Relaxed crystal structures

Mn5As3 (P63/mcm), relaxed in r2SCAN:
{"group": "P6_3/mcm", "cell": {"a": 7.332, "c": 5.644}, "sites": [["Mn", "4d", "1/3", "2/3", 0], ["Mn", "6g", 0.2424, 0, 0.25], ["As", "6g", 0.6105, 0, 0.25]]}

MnAs2 (I4/mcm), relaxed in r2SCAN:
{"group": "I4/mcm", "cell": {"a": 5.854, "c": 5.976}, "sites": [["Mn", "4a", 0, 0, 0.25], ["As", "8h", 0.1503, 0.6503, 0]]}

MnAs2 (I4/mcm), relaxed in r2SCAN:
{"group": "I4/mcm", "cell": {"a": 5.922, "c": 5.344}, "sites": [["Mn", "4a", 0, 0, 0.25], ["As", "8h", 0.1512, 0.6512, 0]]}

MnAs (P6/mmm), relaxed in r2SCAN:
{"group": "P6/mmm", "cell": {"a": 5.721, "c": 3.695}, "sites": [["Mn", "3f", 0.5, 0, 0], ["As", "1a", 0, 0, 0], ["As", "2d", "1/3", "2/3", 0.5]]}

MnGe (P6/mmm), relaxed in r2SCAN:
{"group": "P6/mmm", "cell": {"a": 5.292, "c": 4.126}, "sites": [["Mn", "3f", 0.5, 0, 0], ["Ge", "1a", 0, 0, 0], ["Ge", "2d", "1/3", "2/3", 0.5]]}

Mn5As4 (P63/mcm), relaxed in r2SCAN:
{"group": "P6_3/mcm", "cell": {"a": 7.962, "c": 5.36}, "sites": [["Mn", "4d", "1/3", "2/3", 0], ["Mn", "6g", 0.2876, 0, 0.25], ["As", "6g", 0.6039, 0, 0.25], ["As", "2b", 0, 0, 0]]}
